Relaxed crystal structures

Ti2Co2SnSb (P-4m2), relaxed in r2SCAN:
{"group": "P-4m2", "cell": {"a": 4.161, "c": 5.897}, "sites": [["Sn", "1a", 0, 0, 0], ["Sb", "1c", 0.5, 0.5, 0.5], ["Ti", "1b", 0.5, 0.5, 0], ["Ti", "1d", 0, 0, 0.5], ["Co", "2g", 0, 0.5, 0.2533]]}

Ti2SnB2 (P-6m2), relaxed in r2SCAN:
{"group": "P-6m2", "cell": {"a": 3.1, "c": 7.688}, "sites": [["Ti", "2g", 0, 0, 0.1985], ["B", "1c", "1/3", "2/3", 0], ["B", "1e", "2/3", "1/3", 0], ["Sn", "1d", "1/3", "2/3", 0.5]]}

Ti2ZnSb3 (P-4m2), relaxed in r2SCAN:
{"group": "P-4m2", "cell": {"a": 3.826, "c": 8.281}, "sites": [["Zn", "1a", 0, 0, 0], ["Sb", "1b", 0.5, 0.5, 0], ["Ti", "2g", 0, 0.5, 0.2637], ["Sb", "2g", 0, 0.5, 0.6248]]}

Ti2CdSb3 (P-4m2), relaxed in r2SCAN:
{"group": "P-4m2", "cell": {"a": 3.954, "c": 8.3}, "sites": [["Cd", "1a", 0, 0, 0], ["Sb", "1b", 0.5, 0.5, 0], ["Ti", "2g", 0, 0.5, 0.2717], ["Sb", "2g", 0, 0.5, 0.6254]]}

Ti2ZnBi3 (P-4m2), relaxed in r2SCAN:
{"group": "P-4m2", "cell": {"a": 3.962, "c": 8.506}, "sites": [["Zn", "1a", 0, 0, 0], ["Bi", "1b", 0.5, 0.5, 0], ["Ti", "2g", 0, 0.5, 0.2612], ["Bi", "2g", 0, 0.5, 0.6274]]}

TiZnSb (P4/nmm), relaxed in r2SCAN:
{"group": "P4/nmm", "origin": 2, "cell": {"a": 3.823, "c": 7.948}, "sites": [["Ti", "2c", 0.25, 0.25, 0.2778], ["Zn", "2a", 0.75, 0.25, 0], ["Sb", "2c", 0.25, 0.25, 0.6479]]}

TiZnSb (P4/nmm), relaxed in r2SCAN:
{"group": "P4/nmm", "origin": 2, "cell": {"a": 4.165, "c": 6.6}, "sites": [["Ti", "2a", 0.75, 0.25, 0], ["Zn", "2c", 0.25, 0.25, 0.2889], ["Sb", "2c", 0.25, 0.25, 0.7012]]}

Ti2ZnSb3 (Fmm2), relaxed in r2SCAN:
{"group": "Fmm2", "cell": {"a": 5.615, "b": 9.454, "c": 9.487}, "sites": [["Ti", "8b", 0.25, 0.25, 0.25], ["Zn", "4a", 0, 0, 0.1632], ["Sb", "4a", 0, 0, 0.8349], ["Sb", "8c", 0, 0.344, 0]]}

Ti2ZnSb3 (R3m), relaxed in r2SCAN:
{"group": "R3m", "cell": {"a": 4.046, "c": 30.445}, "sites": [["Sb", "3a", 0, 0, 0], ["Sb", "3a", 0, 0, 0.4381], ["Sb", "3a", 0, 0, 0.2067], ["Ti", "3a", 0, 0, 0.7204], ["Ti", "3a", 0, 0, 0.8232], ["Zn", "3a", 0, 0, 0.2914]]}

Ti2ZnSb3 (P42/nmc), relaxed in r2SCAN:
{"group": "P4_2/nmc", "origin": 1, "cell": {"a": 3.827, "c": 16.611}, "sites": [["Zn", "2a", 0, 0, 0], ["Sb", "2b", 0, 0, 0.5], ["Ti", "4d", 0, 0.5, 0.1315], ["Sb", "4d", 0, 0.5, 0.3115]]}

Ti2ZnSb3 (C2/m), relaxed in r2SCAN:
{"group": "C2/m", "cell": {"a": 14.061, "b": 3.954, "c": 9.519, "beta": 99.09}, "sites": [["Ti", "4i", 0.1653, 0, 0.8572], ["Ti", "4i", 0.3279, 0, 0.6394], ["Zn", "2a", 0, 0, 0], ["Zn", "2d", 0, 0.5, 0.5], ["Sb", "4i", 0.0282, 0, 0.3012], ["Sb", "4i", 0.3112, 0, 0.344], ["Sb", "4i", 0.3607, 0, 0.943]]}
